Relaxed surfaces of Ta2VRe2 (I4mm)

Miller indices refer to the conventional cell with roughly a = 3.1 Å, c = 15.9 Å. A slab's termination, or an adsorbate's site, needn't be the most stable one. Unless it was free, the lattice is the bulk crystal's, which may come from another functional.

A (110) slab (12 Re, 12 Ta and 6 V atoms), relaxed in r2SCAN:
30
Lattice="4.4453 0 0 -2.2227 7.897 0 0 0 26.0133" pbc="T T F"
Ta 2.223 4.743 7.443
Ta 2.223 7.89 7.436
Re 0 6.272 7.527
Re 2.223 1.667 7.616
V 0 3.002 7.604
Re 0 1.605 9.691
V 2.223 3.057 9.678
Ta 0 4.694 9.659
Re 2.223 6.273 9.655
Ta 0 7.876 9.656
Re 2.223 1.608 11.903
V 0 3.05 11.907
Ta 2.223 4.686 11.901
Re 0 6.272 11.894
Ta 2.223 7.876 11.901
Re 0 1.608 14.11
V 2.223 3.05 14.107
Ta 0 4.686 14.112
Re 2.223 6.272 14.119
Ta 0 7.876 14.113
Re 2.223 1.605 16.322
V 0 3.057 16.335
Ta 2.223 4.694 16.355
Re 0 6.273 16.359
Ta 2.223 7.876 16.357
Re 0 1.667 18.397
V 2.223 3.002 18.41
Re 2.223 6.272 18.486
Ta 0 4.743 18.57
Ta 0 7.89 18.577

A (105) slab (12 Re, 12 Ta and 6 V atoms), relaxed in r2SCAN with the first 10 atoms held:
30
Lattice="3.1433 0 0 -1.5717 11.1407 0 0 0 26.143" pbc="T T F"
Ta 1.572 0 11.949
V 1.572 8.87 11.906
Re 0 2.232 11.952
Ta 1.572 4.48 11.973
Re 0 6.745 12.009
V 1.572 6.653 14.134
Re 0 0.015 14.181
Ta 1.572 2.263 14.201
Re 0 4.528 14.237
Ta 0 8.924 14.177
V 0 2.055 7.55
Ta 1.572 4.466 7.498
Ta 1.572 8.935 7.5
Re 0 6.712 7.599
Re 1.571 0.047 7.698
Ta 1.572 2.227 9.725
Re 0 4.448 9.7
Ta 1.572 6.707 9.725
V 1.572 11.079 9.702
Re 0 8.968 9.772
Ta 1.572 0.031 16.435
V 1.572 4.429 16.382
Ta 0 6.69 16.414
Re 1.572 8.919 16.423
Re 0 2.337 16.457
Re 0 0.096 18.537
V 1.571 2.215 18.485
Re 1.572 6.659 18.539
Ta 0 4.507 18.655
Ta 0 8.941 18.657

A (001) slab (4 Re, 4 Ta and 2 V atoms), relaxed in r2SCAN with the first 4 atoms held:
10
Lattice="3.1433 0 0 0 3.1433 0 0 0 29.0546" pbc="T T F"
Re 1.572 1.572 12.273
V 0 0 13.708
Ta 1.572 1.572 15.347
Re 0 0 16.932
Ta 0 0 7.528
Re 1.572 1.572 9.013
Ta 0 0 10.646
Ta 1.572 1.572 18.539
Re 0 0 20.195
V 1.572 1.572 21.479

A (103) slab (12 Re, 12 Ta and 6 V atoms), relaxed in r2SCAN with the first 14 atoms held:
30
Lattice="3.1433 0 0 -1.5717 9.1975 0 0 0 30.4791" pbc="T T F"
Ta 1.572 0 11.725
V 1.572 6.984 12.234
Re 0 4.947 12.848
Ta 1.572 2.741 13.361
Re 0 0.555 13.886
Ta 0 7.586 14.423
V 1.572 5.373 14.932
Re 0 3.336 15.547
Ta 1.572 1.13 16.06
Re 1.572 8.141 16.585
Ta 0 5.975 17.122
V 1.572 3.761 17.631
Re 0 1.724 18.245
Ta 0 8.716 18.759
Re 0 8.227 7.813
Ta 1.572 6.036 7.972
Re 0 3.909 8.556
Ta 1.572 1.688 8.888
V 1.572 8.586 9.614
Re 0 6.548 10.191
Ta 1.572 4.34 10.636
Re 0 2.143 11.135
Re 1.572 6.544 19.319
Ta 0 4.372 19.82
V 1.572 2.168 20.304
Re 0 0.103 20.936
Ta 0 7.036 21.534
Re 1.572 4.843 21.9
Ta 0.001 2.777 22.484
V 1.571 0.616 22.762

A (107) slab (12 Re, 12 Ta and 6 V atoms), relaxed in r2SCAN with the first 12 atoms held:
30
Lattice="3.1433 0 0 -1.5717 13.5425 0 0 0 25.4824" pbc="T T F"
V 1.572 0.001 10.701
Ta 0 2.234 11.116
Re 1.572 4.435 11.487
Ta 0 6.649 11.877
Re 1.572 8.877 12.285
V 0 10.99 12.534
Ta 1.572 13.223 12.949
Re 1.572 1.881 13.32
Ta 0 4.096 13.71
Re 1.572 6.323 14.118
V 0 8.436 14.366
Ta 1.572 10.669 14.782
Ta 0 7.531 7.545
Re 1.572 9.574 7.941
Ta 0 11.788 8.195
Re 0 0.429 8.738
V 1.572 2.411 8.923
Ta 0 4.74 9.276
Re 1.572 6.974 9.628
Ta 0 9.225 10.058
Re 1.572 11.455 10.451
Re 0 12.852 15.154
Ta 0 1.535 15.52
Re 1.572 3.815 15.96
V 0 5.931 16.146
Ta 1.572 8.159 16.64
Re 0 10.285 16.875
Ta 1.572 12.513 17.368
Re 1.572 1.28 17.62
V 0 3.217 17.883
